Relaxed surfaces of BiSb3Te3 (R-3m)

Miller indices refer to the conventional cell with roughly a = 4.4 Å, c = 85.9 Å. A slab's termination, or an adsorbate's site, needn't be the most stable one. Unless it was free, the lattice is the bulk crystal's, which may come from another functional.

A (0001) slab (2 Bi, 6 Sb and 6 Te atoms), relaxed in RPBE:
14
Lattice="4.3383 0 0 -2.1691 3.7571 0 0 0 39.8554" pbc="T T F"
Te 0 0 3.383
Bi 2.169 1.252 5.175
Te 0 2.505 7.317
Sb 0 0 9.335
Te 2.169 1.252 11.044
Sb 0 2.505 17.111
Sb 0 0 18.662
Sb 2.169 1.252 21.193
Sb 0 2.505 22.744
Te 0 0 28.812
Sb 2.169 1.252 30.52
Te 0 2.505 32.538
Bi 0 0 34.68
Te 2.169 1.252 36.472

A (0001) slab with N added as an adsorbate (6 Bi, 1 N, 18 Sb and 18 Te atoms, net moment 1 μB), relaxed in RPBE with the first 36 atoms held:
43
Lattice="0 7.5141 0 -6.5074 3.7571 0 0 0 39.8554" pbc="T T F"
Te 0 0 2.133
Te -2.169 3.757 2.133
Te -4.338 7.514 2.133
Bi -2.169 1.252 3.925
Bi -4.338 5.009 3.925
Bi 0 5.009 3.925
Te -4.338 2.505 6.067
Te 0 2.505 6.067
Te -2.169 6.262 6.067
Sb 0 0 8.085
Sb -2.169 3.757 8.085
Sb -4.338 7.514 8.085
Te -2.169 1.252 9.794
Te -4.338 5.009 9.794
Te 0 5.009 9.794
Sb -4.338 2.505 15.861
Sb 0 2.505 15.861
Sb -2.169 6.262 15.861
Sb 0 0 17.412
Sb -2.169 3.757 17.412
Sb -4.338 7.514 17.412
Sb -2.169 1.252 19.943
Sb -4.338 5.009 19.943
Sb 0 5.009 19.943
Sb -4.338 2.505 21.494
Sb 0 2.505 21.494
Sb -2.169 6.262 21.494
Te 0 0 27.562
Te -2.169 3.757 27.562
Te -4.338 7.514 27.562
Sb -2.169 1.252 29.27
Sb -4.338 5.009 29.27
Sb 0 5.009 29.27
Te -4.338 2.505 31.288
Te 0 2.505 31.288
Te -2.169 6.262 31.288
Bi -4.407 7.57 33.342
Bi -0.07 0.048 33.359
Bi -2.169 3.774 33.834
Te -2.185 8.63 35.258
Te -6.378 8.857 35.256
Te -4.913 5.336 35.616
N -3.175 4.409 35.709

A (0001) slab with N added as an adsorbate (6 Bi, 1 N, 18 Sb and 18 Te atoms), relaxed in RPBE with the first 36 atoms held:
43
Lattice="0 7.5141 0 -6.5074 3.7571 0 0 0 39.8554" pbc="T T F"
Sb -4.338 2.505 3.034
Sb 0 2.505 3.034
Sb -2.169 6.262 3.034
Sb 0 0 4.585
Sb -2.169 3.757 4.585
Sb -4.338 7.514 4.585
Sb -2.169 1.252 7.116
Sb -4.338 5.009 7.116
Sb 0 5.009 7.116
Sb -4.338 2.505 8.667
Sb 0 2.505 8.667
Sb -2.169 6.262 8.667
Te 0 0 14.734
Te -2.169 3.757 14.734
Te -4.338 7.514 14.734
Sb -2.169 1.252 16.443
Sb -4.338 5.009 16.443
Sb 0 5.009 16.443
Te -4.338 2.505 18.46
Te 0 2.505 18.46
Te -2.169 6.262 18.46
Te 0 0 29.161
Te -2.169 3.757 29.161
Te -4.338 7.514 29.161
Bi -2.169 1.252 30.953
Bi -4.338 5.009 30.953
Bi 0 5.009 30.953
Te -4.338 2.505 33.095
Te 0 2.505 33.095
Te -2.169 6.262 33.095
Sb 0 0 35.113
Sb -2.169 3.757 35.113
Sb -4.338 7.514 35.113
Te -2.169 1.252 36.822
Te -4.338 5.009 36.822
Te 0 5.009 36.822
Bi -2.157 3.499 20.558
Bi -4.274 7.277 20.628
Bi -6.501 11.074 20.684
Te -2.163 8.61 22.388
Te -3.919 5.034 22.69
Te -0.407 5.034 22.712
N -2.159 5.585 23.586

A (0001) slab with N added as an adsorbate (6 Bi, 1 N, 18 Sb and 18 Te atoms, net moment 0.9 μB), relaxed in RPBE with the first 36 atoms held:
43
Lattice="0 7.5141 0 -6.5074 3.7571 0 0 0 39.8554" pbc="T T F"
Sb -4.338 2.505 3.034
Sb 0 2.505 3.034
Sb -2.169 6.262 3.034
Sb 0 0 4.585
Sb -2.169 3.757 4.585
Sb -4.338 7.514 4.585
Sb -2.169 1.252 7.116
Sb -4.338 5.009 7.116
Sb 0 5.009 7.116
Sb -4.338 2.505 8.667
Sb 0 2.505 8.667
Sb -2.169 6.262 8.667
Te 0 0 14.734
Te -2.169 3.757 14.734
Te -4.338 7.514 14.734
Sb -2.169 1.252 16.443
Sb -4.338 5.009 16.443
Sb 0 5.009 16.443
Te -4.338 2.505 18.46
Te 0 2.505 18.46
Te -2.169 6.262 18.46
Te 0 0 29.161
Te -2.169 3.757 29.161
Te -4.338 7.514 29.161
Bi -2.169 1.252 30.953
Bi -4.338 5.009 30.953
Bi 0 5.009 30.953
Te -4.338 2.505 33.095
Te 0 2.505 33.095
Te -2.169 6.262 33.095
Sb 0 0 35.113
Sb -2.169 3.757 35.113
Sb -4.338 7.514 35.113
Te -2.169 1.252 36.822
Te -4.338 5.009 36.822
Te 0 5.009 36.822
Bi -4.194 7.249 20.539
Bi -2.138 3.495 20.594
Bi -6.41 11.131 20.785
Te -2.151 8.594 22.409
Te -0.365 5.05 22.742
Te -3.864 5.059 22.682
N -2.104 5.666 23.581

A (0001) slab with N added as an adsorbate (6 Bi, 1 N, 18 Sb and 18 Te atoms), relaxed in RPBE with the first 36 atoms held:
43
Lattice="0 7.5141 0 -6.5074 3.7571 0 0 0 39.8554" pbc="T T F"
Te 0 0 2.133
Te -2.169 3.757 2.133
Te -4.338 7.514 2.133
Bi -2.169 1.252 3.925
Bi -4.338 5.009 3.925
Bi 0 5.009 3.925
Te -4.338 2.505 6.067
Te 0 2.505 6.067
Te -2.169 6.262 6.067
Sb 0 0 8.085
Sb -2.169 3.757 8.085
Sb -4.338 7.514 8.085
Te -2.169 1.252 9.794
Te -4.338 5.009 9.794
Te 0 5.009 9.794
Sb -4.338 2.505 15.861
Sb 0 2.505 15.861
Sb -2.169 6.262 15.861
Sb 0 0 17.412
Sb -2.169 3.757 17.412
Sb -4.338 7.514 17.412
Sb -2.169 1.252 19.943
Sb -4.338 5.009 19.943
Sb 0 5.009 19.943
Sb -4.338 2.505 21.494
Sb 0 2.505 21.494
Sb -2.169 6.262 21.494
Te 0 0 27.562
Te -2.169 3.757 27.562
Te -4.338 7.514 27.562
Sb -2.169 1.252 29.27
Sb -4.338 5.009 29.27
Sb 0 5.009 29.27
Te -4.338 2.505 31.288
Te 0 2.505 31.288
Te -2.169 6.262 31.288
N -4.304 2.717 33.333
Bi -6.276 3.852 34.087
Bi -2.332 3.856 34.069
Bi -4.304 7.956 34.146
Te -2.109 1.457 35.9
Te -4.302 5.222 35.886
Te -6.498 8.967 35.904

A (0001) slab (6 Bi, 18 Sb and 18 Te atoms), relaxed in RPBE with the first 36 atoms held:
42
Lattice="0 7.5141 0 -6.5074 3.7571 0 0 0 39.8554" pbc="T T F"
Te 0 0 2.133
Te -2.169 3.757 2.133
Te -4.338 7.514 2.133
Bi -2.169 1.252 3.925
Bi -4.338 5.009 3.925
Bi 0 5.009 3.925
Te -4.338 2.505 6.067
Te 0 2.505 6.067
Te -2.169 6.262 6.067
Sb 0 0 8.085
Sb -2.169 3.757 8.085
Sb -4.338 7.514 8.085
Te -2.169 1.252 9.794
Te -4.338 5.009 9.794
Te 0 5.009 9.794
Sb -4.338 2.505 15.861
Sb 0 2.505 15.861
Sb -2.169 6.262 15.861
Sb 0 0 17.412
Sb -2.169 3.757 17.412
Sb -4.338 7.514 17.412
Sb -2.169 1.252 19.943
Sb -4.338 5.009 19.943
Sb 0 5.009 19.943
Sb -4.338 2.505 21.494
Sb 0 2.505 21.494
Sb -2.169 6.262 21.494
Te 0 0 27.562
Te -2.169 3.757 27.562
Te -4.338 7.514 27.562
Sb -2.169 1.252 29.27
Sb -4.338 5.009 29.27
Sb 0 5.009 29.27
Te -4.338 2.505 31.288
Te 0 2.505 31.288
Te -2.169 6.262 31.288
Bi 0 0 33.459
Bi -2.169 3.758 33.456
Bi -4.337 7.515 33.455
Te -2.168 1.254 35.242
Te -4.34 5.011 35.242
Te 0 5.008 35.242

A (0001) slab with C added as an adsorbate (6 Bi, 1 C, 18 Sb and 18 Te atoms, net moment 1.9 μB), relaxed in RPBE with the first 36 atoms held:
43
Lattice="0 7.5141 0 -6.5074 3.7571 0 0 0 39.8554" pbc="T T F"
Te 0 0 2.133
Te -2.169 3.757 2.133
Te -4.338 7.514 2.133
Bi -2.169 1.252 3.925
Bi -4.338 5.009 3.925
Bi 0 5.009 3.925
Te -4.338 2.505 6.067
Te 0 2.505 6.067
Te -2.169 6.262 6.067
Sb 0 0 8.085
Sb -2.169 3.757 8.085
Sb -4.338 7.514 8.085
Te -2.169 1.252 9.794
Te -4.338 5.009 9.794
Te 0 5.009 9.794
Sb -4.338 2.505 15.861
Sb 0 2.505 15.861
Sb -2.169 6.262 15.861
Sb 0 0 17.412
Sb -2.169 3.757 17.412
Sb -4.338 7.514 17.412
Sb -2.169 1.252 19.943
Sb -4.338 5.009 19.943
Sb 0 5.009 19.943
Sb -4.338 2.505 21.494
Sb 0 2.505 21.494
Sb -2.169 6.262 21.494
Te 0 0 27.562
Te -2.169 3.757 27.562
Te -4.338 7.514 27.562
Sb -2.169 1.252 29.27
Sb -4.338 5.009 29.27
Sb 0 5.009 29.27
Te -4.338 2.505 31.288
Te 0 2.505 31.288
Te -2.169 6.262 31.288
Bi -2.035 3.789 33.357
Bi -4.244 7.614 33.357
Bi -0.034 7.495 33.705
Te -2.246 1.383 35.246
Te -6.432 8.634 35.246
C -5.336 4.435 35.448
Te -3.612 5.428 35.688

A (0001) slab with C added as an adsorbate (6 Bi, 1 C, 18 Sb and 18 Te atoms, net moment 0.1 μB), relaxed in RPBE with the first 36 atoms held:
43
Lattice="0 7.5141 0 -6.5074 3.7571 0 0 0 39.8554" pbc="T T F"
Te 0 0 2.133
Te -2.169 3.757 2.133
Te -4.338 7.514 2.133
Bi -2.169 1.252 3.925
Bi -4.338 5.009 3.925
Bi 0 5.009 3.925
Te -4.338 2.505 6.067
Te 0 2.505 6.067
Te -2.169 6.262 6.067
Sb 0 0 8.085
Sb -2.169 3.757 8.085
Sb -4.338 7.514 8.085
Te -2.169 1.252 9.794
Te -4.338 5.009 9.794
Te 0 5.009 9.794
Sb -4.338 2.505 15.861
Sb 0 2.505 15.861
Sb -2.169 6.262 15.861
Sb 0 0 17.412
Sb -2.169 3.757 17.412
Sb -4.338 7.514 17.412
Sb -2.169 1.252 19.943
Sb -4.338 5.009 19.943
Sb 0 5.009 19.943
Sb -4.338 2.505 21.494
Sb 0 2.505 21.494
Sb -2.169 6.262 21.494
Te 0 0 27.562
Te -2.169 3.757 27.562
Te -4.338 7.514 27.562
Sb -2.169 1.252 29.27
Sb -4.338 5.009 29.27
Sb 0 5.009 29.27
Te -4.338 2.505 31.288
Te 0 2.505 31.288
Te -2.169 6.262 31.288
Bi -1.97 3.873 33.33
Bi -0.026 0.09 33.513
Bi -4.268 7.442 33.525
Te -6.428 8.812 35.168
C -2.781 3.432 35.436
Te -4.475 4.693 35.633
Te -2.519 8.85 35.629

A (0001) slab with C added as an adsorbate (6 Bi, 1 C, 18 Sb and 18 Te atoms, net moment 1.9 μB), relaxed in RPBE with the first 36 atoms held:
43
Lattice="0 7.5141 0 -6.5074 3.7571 0 0 0 39.8554" pbc="T T F"
Sb -4.338 2.505 3.034
Sb 0 2.505 3.034
Sb -2.169 6.262 3.034
Sb 0 0 4.585
Sb -2.169 3.757 4.585
Sb -4.338 7.514 4.585
Sb -2.169 1.252 7.116
Sb -4.338 5.009 7.116
Sb 0 5.009 7.116
Sb -4.338 2.505 8.667
Sb 0 2.505 8.667
Sb -2.169 6.262 8.667
Te 0 0 14.734
Te -2.169 3.757 14.734
Te -4.338 7.514 14.734
Sb -2.169 1.252 16.443
Sb -4.338 5.009 16.443
Sb 0 5.009 16.443
Te -4.338 2.505 18.46
Te 0 2.505 18.46
Te -2.169 6.262 18.46
Te 0 0 29.161
Te -2.169 3.757 29.161
Te -4.338 7.514 29.161
Bi -2.169 1.252 30.953
Bi -4.338 5.009 30.953
Bi 0 5.009 30.953
Te -4.338 2.505 33.095
Te 0 2.505 33.095
Te -2.169 6.262 33.095
Sb 0 0 35.113
Sb -2.169 3.757 35.113
Sb -4.338 7.514 35.113
Te -2.169 1.252 36.822
Te -4.338 5.009 36.822
Te 0 5.009 36.822
Bi -2.152 3.708 20.566
Bi -6.384 3.832 20.595
Bi -4.387 7.566 20.576
Te -0.279 5.204 22.546
Te -2.144 8.436 22.548
Te -3.992 5.215 22.565
C -2.126 6.296 23.113

A (0001) slab with O added as an adsorbate (6 Bi, 1 O, 18 Sb and 18 Te atoms), relaxed in RPBE with the first 36 atoms held:
43
Lattice="0 7.5141 0 -6.5074 3.7571 0 0 0 39.8554" pbc="T T F"
Te 0 0 2.133
Te -2.169 3.757 2.133
Te -4.338 7.514 2.133
Bi -2.169 1.252 3.925
Bi -4.338 5.009 3.925
Bi 0 5.009 3.925
Te -4.338 2.505 6.067
Te 0 2.505 6.067
Te -2.169 6.262 6.067
Sb 0 0 8.085
Sb -2.169 3.757 8.085
Sb -4.338 7.514 8.085
Te -2.169 1.252 9.794
Te -4.338 5.009 9.794
Te 0 5.009 9.794
Sb -4.338 2.505 15.861
Sb 0 2.505 15.861
Sb -2.169 6.262 15.861
Sb 0 0 17.412
Sb -2.169 3.757 17.412
Sb -4.338 7.514 17.412
Sb -2.169 1.252 19.943
Sb -4.338 5.009 19.943
Sb 0 5.009 19.943
Sb -4.338 2.505 21.494
Sb 0 2.505 21.494
Sb -2.169 6.262 21.494
Te 0 0 27.562
Te -2.169 3.757 27.562
Te -4.338 7.514 27.562
Sb -2.169 1.252 29.27
Sb -4.338 5.009 29.27
Sb 0 5.009 29.27
Te -4.338 2.505 31.288
Te 0 2.505 31.288
Te -2.169 6.262 31.288
Bi -2.148 3.754 33.408
Bi -4.33 7.533 33.407
Bi -0.076 7.47 33.618
Te -0.033 4.903 35.246
Te -2.28 8.793 35.245
O -5.486 4.35 35.44
Te -3.794 5.328 35.525

A (0001) slab with O added as an adsorbate (6 Bi, 1 O, 18 Sb and 18 Te atoms), relaxed in RPBE with the first 36 atoms held:
43
Lattice="0 7.5141 0 -6.5074 3.7571 0 0 0 39.8554" pbc="T T F"
Sb -4.338 2.505 3.034
Sb 0 2.505 3.034
Sb -2.169 6.262 3.034
Sb 0 0 4.585
Sb -2.169 3.757 4.585
Sb -4.338 7.514 4.585
Sb -2.169 1.252 7.116
Sb -4.338 5.009 7.116
Sb 0 5.009 7.116
Sb -4.338 2.505 8.667
Sb 0 2.505 8.667
Sb -2.169 6.262 8.667
Te 0 0 14.734
Te -2.169 3.757 14.734
Te -4.338 7.514 14.734
Sb -2.169 1.252 16.443
Sb -4.338 5.009 16.443
Sb 0 5.009 16.443
Te -4.338 2.505 18.46
Te 0 2.505 18.46
Te -2.169 6.262 18.46
Te 0 0 29.161
Te -2.169 3.757 29.161
Te -4.338 7.514 29.161
Bi -2.169 1.252 30.953
Bi -4.338 5.009 30.953
Bi 0 5.009 30.953
Te -4.338 2.505 33.095
Te 0 2.505 33.095
Te -2.169 6.262 33.095
Sb 0 0 35.113
Sb -2.169 3.757 35.113
Sb -4.338 7.514 35.113
Te -2.169 1.252 36.822
Te -4.338 5.009 36.822
Te 0 5.009 36.822
Bi -2.053 3.685 20.644
Bi -0.136 7.435 20.643
Bi -4.343 7.65 20.644
Te -4.338 5.01 22.31
Te -0.007 5.004 22.491
Te -2.177 8.763 22.491
O -4.265 5.054 24.155

A (0001) slab with CO added as an adsorbate (6 Bi, 1 C, 1 O, 18 Sb and 18 Te atoms), relaxed in RPBE with the first 36 atoms held:
44
Lattice="0 7.5141 0 -6.5074 3.7571 0 0 0 39.8554" pbc="T T F"
Sb -4.338 2.505 3.034
Sb 0 2.505 3.034
Sb -2.169 6.262 3.034
Sb 0 0 4.585
Sb -2.169 3.757 4.585
Sb -4.338 7.514 4.585
Sb -2.169 1.252 7.116
Sb -4.338 5.009 7.116
Sb 0 5.009 7.116
Sb -4.338 2.505 8.667
Sb 0 2.505 8.667
Sb -2.169 6.262 8.667
Te 0 0 14.734
Te -2.169 3.757 14.734
Te -4.338 7.514 14.734
Sb -2.169 1.252 16.443
Sb -4.338 5.009 16.443
Sb 0 5.009 16.443
Te -4.338 2.505 18.46
Te 0 2.505 18.46
Te -2.169 6.262 18.46
Te 0 0 29.161
Te -2.169 3.757 29.161
Te -4.338 7.514 29.161
Bi -2.169 1.252 30.953
Bi -4.338 5.009 30.953
Bi 0 5.009 30.953
Te -4.338 2.505 33.095
Te 0 2.505 33.095
Te -2.169 6.262 33.095
Sb 0 0 35.113
Sb -2.169 3.757 35.113
Sb -4.338 7.514 35.113
Te -2.169 1.252 36.822
Te -4.338 5.009 36.822
Te 0 5.009 36.822
Bi -6.506 3.757 20.608
Bi -2.163 3.757 20.594
Bi -4.343 7.513 20.597
Te -4.326 5.007 22.383
Te 0 5.013 22.389
Te -2.181 8.764 22.38
C -0.042 1.668 25.664
O -0.046 2.794 25.845

A (0001) slab with Bi2Sb2Te6 beyond the crystal's formula (4 Bi, 8 Sb and 12 Te atoms), relaxed in r2SCAN+rVV10:
24
Lattice="4.3383 0 0 -2.1691 3.7571 0 0 0 60.5844" pbc="T T F"
Te 0 0 7.232
Sb 2.169 1.252 8.885
Te 0 2.505 10.844
Bi 0 0 12.91
Te 2.169 1.252 14.66
Te 0 2.505 17.645
Bi 0 0 19.384
Te 2.169 1.252 21.462
Sb 0 2.505 23.404
Te 0 0 25.08
Sb 2.169 1.252 27.624
Sb 0 2.505 29.132
Sb 0 0 31.453
Sb 2.169 1.252 32.961
Te 0 2.505 35.504
Sb 0 0 37.18
Te 2.169 1.252 39.122
Bi 0 2.505 41.2
Te 0 0 42.94
Te 2.169 1.252 45.925
Bi 0 2.505 47.674
Te 0 0 49.741
Sb 2.169 1.252 51.7
Te 0 2.505 53.352

A (0001) slab (2 Bi, 6 Sb and 6 Te atoms), relaxed in r2SCAN+rVV10:
14
Lattice="4.3383 0 0 -2.1691 3.7571 0 0 0 39.7501" pbc="T T F"
Te 0 0 7.227
Bi 2.169 1.252 8.958
Te 0 2.505 11.038
Sb 0 0 12.982
Te 2.169 1.252 14.66
Sb 0 2.505 17.205
Sb 0 0 18.714
Sb 2.169 1.252 21.037
Sb 0 2.505 22.545
Te 0 0 25.09
Sb 2.169 1.252 26.768
Te 0 2.505 28.712
Bi 0 0 30.793
Te 2.169 1.252 32.523

A (0001) slab with Sb4 beyond the crystal's formula (2 Bi, 10 Sb and 6 Te atoms), relaxed in r2SCAN+rVV10:
18
Lattice="4.3383 0 0 -2.1691 3.7571 0 0 0 48.064" pbc="T T F"
Sb 0 0 7.22
Sb 2.169 1.252 8.728
Sb 0 2.505 11.061
Sb 0 0 12.565
Te 2.169 1.252 15.107
Sb 0 2.505 16.779
Te 0 0 18.724
Bi 2.169 1.252 20.795
Te 0 2.505 22.535
Te 0 0 25.529
Bi 2.169 1.252 27.269
Te 0 2.505 29.34
Sb 0 0 31.285
Te 2.169 1.252 32.957
Sb 0 2.505 35.499
Sb 0 0 37.003
Sb 2.169 1.252 39.336
Sb 0 2.505 40.844

A (0001) slab with Sb6Te4 beyond the crystal's formula (2 Bi, 12 Sb and 10 Te atoms), relaxed in r2SCAN+rVV10:
24
Lattice="4.3383 0 0 -2.1691 3.7571 0 0 0 60.3958" pbc="T T F"
Te 0 0 7.533
Sb 2.169 1.252 9.242
Te 0 2.505 11.092
Sb 0 0 13.301
Sb 2.169 1.252 14.838
Sb 0 2.505 17.178
Sb 0 0 18.702
Te 2.169 1.252 21.245
Sb 0 2.505 22.923
Te 0 0 24.886
Bi 2.169 1.252 26.956
Te 0 2.505 28.706
Te 0 0 31.69
Bi 2.169 1.252 33.439
Te 0 2.505 35.51
Sb 0 0 37.472
Te 2.169 1.252 39.15
Sb 0 2.505 41.694
Sb 0 0 43.218
Sb 2.169 1.252 45.558
Sb 0 2.505 47.094
Te 0 0 49.304
Sb 2.169 1.252 51.154
Te 0 2.505 52.863
